Relaxed structures: Sr3Sc2O5S

Biaxial strain was applied to Sr3Sc2O5S in the (001) plane. Positive strain is tensile. Indices refer to the conventional cell of the ordered crystal (P4/mmm). The atoms and the rest of the lattice relaxed, so that the only stress is the imposed one.

Sr3Sc2O5S (P4/mmm), relaxed in r2SCAN+D3(BJ) (our DFT code):
{"group": "P4/mmm", "cell": {"a": 4.056, "c": 10.703}, "sites": [["O", "1c", 0.5, 0.5, 0], ["O", "4i", 0, 0.5, 0.2077], ["S", "1d", 0.5, 0.5, 0.5], ["Sc", "2h", 0.5, 0.5, 0.1843], ["Sr", "1a", 0, 0, 0], ["Sr", "2g", 0, 0, 0.3465]]}

Sr3Sc2O5S (P4/mmm), relaxed in AM05 (SIESTA):
{"group": "P4/mmm", "cell": {"a": 4.052, "c": 10.757}, "sites": [["O", "1c", 0.5, 0.5, 0], ["O", "4i", 0, 0.5, 0.2067], ["S", "1d", 0.5, 0.5, 0.5], ["Sc", "2h", 0.5, 0.5, 0.1832], ["Sr", "1a", 0, 0, 0], ["Sr", "2g", 0, 0, 0.3458]]}

Sr3Sc2O5S (P4/mmm), +0.75% biaxial strain in the (001) plane, relaxed in r2SCAN (our DFT code):
{"group": "P4/mmm", "cell": {"a": 4.099, "c": 10.725}, "sites": [["O", "1c", 0.5, 0.5, 0], ["O", "4i", 0, 0.5, 0.2065], ["S", "1d", 0.5, 0.5, 0.5], ["Sc", "2h", 0.5, 0.5, 0.184], ["Sr", "1a", 0, 0, 0], ["Sr", "2g", 0, 0, 0.3447]]}

Sr3Sc2O5S (P4/mmm), +0.75% biaxial strain in the (001) plane, relaxed in PBEsol (our DFT code):
{"group": "P4/mmm", "cell": {"a": 4.076, "c": 10.619}, "sites": [["O", "1c", 0.5, 0.5, 0], ["O", "4i", 0, 0.5, 0.2077], ["S", "1d", 0.5, 0.5, 0.5], ["Sc", "2h", 0.5, 0.5, 0.1852], ["Sr", "1a", 0, 0, 0], ["Sr", "2g", 0, 0, 0.3451]]}

Sr3Sc2O5S (P4/mmm), +0.75% biaxial strain in the (001) plane, relaxed in AM05 (SIESTA):
{"group": "P4/mmm", "cell": {"a": 4.083, "c": 10.687}, "sites": [["O", "1c", 0.5, 0.5, 0], ["O", "4i", 0, 0.5, 0.2062], ["S", "1d", 0.5, 0.5, 0.5], ["Sc", "2h", 0.5, 0.5, 0.184], ["Sr", "1a", 0, 0, 0], ["Sr", "2g", 0, 0, 0.3449]]}

Sr3Sc2O5S (P4/mmm), +1.5% biaxial strain in the (001) plane, relaxed in r2SCAN (our DFT code):
{"group": "P4/mmm", "cell": {"a": 4.13, "c": 10.657}, "sites": [["O", "1c", 0.5, 0.5, 0], ["O", "4i", 0, 0.5, 0.2061], ["S", "1d", 0.5, 0.5, 0.5], ["Sc", "2h", 0.5, 0.5, 0.1847], ["Sr", "1a", 0, 0, 0], ["Sr", "2g", 0, 0, 0.3438]]}

Sr3Sc2O5S (P4/mmm), +1.5% biaxial strain in the (001) plane, relaxed in PBEsol (our DFT code):
{"group": "P4/mmm", "cell": {"a": 4.106, "c": 10.551}, "sites": [["O", "1c", 0.5, 0.5, 0], ["O", "4i", 0, 0.5, 0.2072], ["S", "1d", 0.5, 0.5, 0.5], ["Sc", "2h", 0.5, 0.5, 0.186], ["Sr", "1a", 0, 0, 0], ["Sr", "2g", 0, 0, 0.3442]]}

Sr3Sc2O5S (P4/mmm), +1.5% biaxial strain in the (001) plane, relaxed in AM05 (SIESTA):
{"group": "P4/mmm", "cell": {"a": 4.113, "c": 10.623}, "sites": [["O", "1c", 0.5, 0.5, 0], ["O", "4i", 0, 0.5, 0.2057], ["S", "1d", 0.5, 0.5, 0.5], ["Sc", "2h", 0.5, 0.5, 0.1847], ["Sr", "1a", 0, 0, 0], ["Sr", "2g", 0, 0, 0.3439]]}

Sr3Sc2O5S (P4/mmm), +2.25% biaxial strain in the (001) plane, relaxed in r2SCAN (our DFT code):
{"group": "P4/mmm", "cell": {"a": 4.16, "c": 10.593}, "sites": [["O", "1c", 0.5, 0.5, 0], ["O", "4i", 0, 0.5, 0.2057], ["S", "1d", 0.5, 0.5, 0.5], ["Sc", "2h", 0.5, 0.5, 0.1854], ["Sr", "1a", 0, 0, 0], ["Sr", "2g", 0, 0, 0.3428]]}

Sr3Sc2O5S (P4/mmm), +2.25% biaxial strain in the (001) plane, relaxed in PBEsol (our DFT code):
{"group": "P4/mmm", "cell": {"a": 4.136, "c": 10.487}, "sites": [["O", "1c", 0.5, 0.5, 0], ["O", "4i", 0, 0.5, 0.2068], ["S", "1d", 0.5, 0.5, 0.5], ["Sc", "2h", 0.5, 0.5, 0.1868], ["Sr", "1a", 0, 0, 0], ["Sr", "2g", 0, 0, 0.3432]]}

Sr3Sc2O5S (P4/mmm), +2.25% biaxial strain in the (001) plane, relaxed in r2SCAN+D3(BJ) (our DFT code):
{"group": "P4/mmm", "cell": {"a": 4.148, "c": 10.5}, "sites": [["O", "1c", 0.5, 0.5, 0], ["O", "4i", 0, 0.5, 0.2064], ["S", "1d", 0.5, 0.5, 0.5], ["Sc", "2h", 0.5, 0.5, 0.1866], ["Sr", "1a", 0, 0, 0], ["Sr", "2g", 0, 0, 0.3438]]}

Sr3Sc2O5S (P4/mmm), +2.25% biaxial strain in the (001) plane, relaxed in AM05 (SIESTA):
{"group": "P4/mmm", "cell": {"a": 4.143, "c": 10.562}, "sites": [["O", "1c", 0.5, 0.5, 0], ["O", "4i", 0, 0.5, 0.2052], ["S", "1d", 0.5, 0.5, 0.5], ["Sc", "2h", 0.5, 0.5, 0.1854], ["Sr", "1a", 0, 0, 0], ["Sr", "2g", 0, 0, 0.343]]}

Sr3Sc2O5S (P4/mmm), +2.25% biaxial strain in the (001) plane, other dimensions held, relaxed in r2SCAN (our DFT code):
{"group": "P4/mmm", "cell": {"a": 4.16, "c": 10.797}, "sites": [["O", "1c", 0.5, 0.5, 0], ["O", "4i", 0, 0.5, 0.2045], ["S", "1d", 0.5, 0.5, 0.5], ["Sc", "2h", 0.5, 0.5, 0.1828], ["Sr", "1a", 0, 0, 0], ["Sr", "2g", 0, 0, 0.3417]]}

Sr3Sc2O5S (P4/mmm), +2.25% biaxial strain in the (001) plane, other dimensions held, relaxed in PBEsol (our DFT code):
{"group": "P4/mmm", "cell": {"a": 4.136, "c": 10.692}, "sites": [["O", "1c", 0.5, 0.5, 0], ["O", "4i", 0, 0.5, 0.2056], ["S", "1d", 0.5, 0.5, 0.5], ["Sc", "2h", 0.5, 0.5, 0.184], ["Sr", "1a", 0, 0, 0], ["Sr", "2g", 0, 0, 0.3421]]}

Sr3Sc2O5S (P4/mmm), +2.25% biaxial strain in the (001) plane, other dimensions held, relaxed in AM05 (SIESTA):
{"group": "P4/mmm", "cell": {"a": 4.143, "c": 10.757}, "sites": [["O", "1c", 0.5, 0.5, 0], ["O", "4i", 0, 0.5, 0.2042], ["S", "1d", 0.5, 0.5, 0.5], ["Sc", "2h", 0.5, 0.5, 0.1829], ["Sr", "1a", 0, 0, 0], ["Sr", "2g", 0, 0, 0.342]]}
